Crystal record: Fr3CuAg2As2 (C2/m)

This crystal was derived from Fr3Ag3Sb2 (R-3m; itself a constructed crystal) by replacing 33.3% of the Ag by Cu in an ordered pattern, then replacing Sb by As.

How was it computed?
Structure relaxed by HSE06 in our DFT code. Also run on that structure: r2SCAN+D4+SOC (our DFT code). Relaxed separately: r2SCAN (our DFT code) and the machine-learned potential PET-MAD-S 1.6.

Computing times, on virtual CPUs of a shared AMD EPYC server
Method | k-points | One run
HSE06 (our DFT code) | 5×5×4 | 2 min on 6 CPUs
HSE06 (VASP) | 3×3×2 | not given
r2SCAN (our DFT code) | 5×5×4 | 98 s on 1 CPU
r2SCAN+D4+SOC (our DFT code) | 5×5×4 | 77 s on 6 CPUs
DSH (our DFT code) | 3×3×2 | 62 s on 2 CPUs
PET-MAD-S 1.6 | n/a | under 1 s on 1 CPU
One run is the wall time to compute the 8-atom cell from scratch, at fixed geometry with those k-points, plus any analysis of its bands, orbitals and charges, which differs between methods. One run of DSH (our DFT code) leaves out the run for its permittivity. Semilocal runs correct the energies, forces and stresses of HSE06 (VASP) for a coarse k-mesh, and a single run's time leaves them out.

Where are the atoms?
The crystal is monoclinic (C2/m). Its primitive cell in extended XYZ format, in Å:
8
Lattice="3.3316 5.6768 -0.0246 -3.3316 5.6768 -0.0246 0 -3.8201 7.3431" pbc="T T T"
Cu 0 -1.91 3.672
Ag 1.666 0.928 3.659
Ag -1.666 0.928 3.659
As 0 -0.166 5.245
As 0 7.699 2.049
Fr 0 0 0
Fr 0 3.831 1.63
Fr 0 3.703 5.664

What does the calculation predict?
Band gap (eV): HSE06 gives 1.75, r2SCAN gives 1.47, r2SCAN+D4+SOC gives 1.48
Formation energy (eV/atom): HSE06 gives −0.344, r2SCAN gives −0.371, PET-MAD-S 1.6 gives −0.335
Volume per atom (Å³): HSE06 gives 34.64, r2SCAN gives 34.01, PET-MAD-S 1.6 gives 33.71
Bulk modulus (GPa): PET-MAD-S 1.6 gives 22
Harmonic-mean electron mass (m_e): r2SCAN gives 0.321
Harmonic-mean hole mass (m_e): r2SCAN gives 0.93
Shear modulus (GPa): PET-MAD-S 1.6 gives 6

In HSE06 the gap is indirect; the conduction edge is mainly Fr s, As s and Ag d. Rev-vdW-DF2 in the program VASP disagrees on the band gap, giving 1.02 eV.

What is known of its stability?
At 0 K, PBEsol in our DFT code finds no imaginary vibration at the zone centre.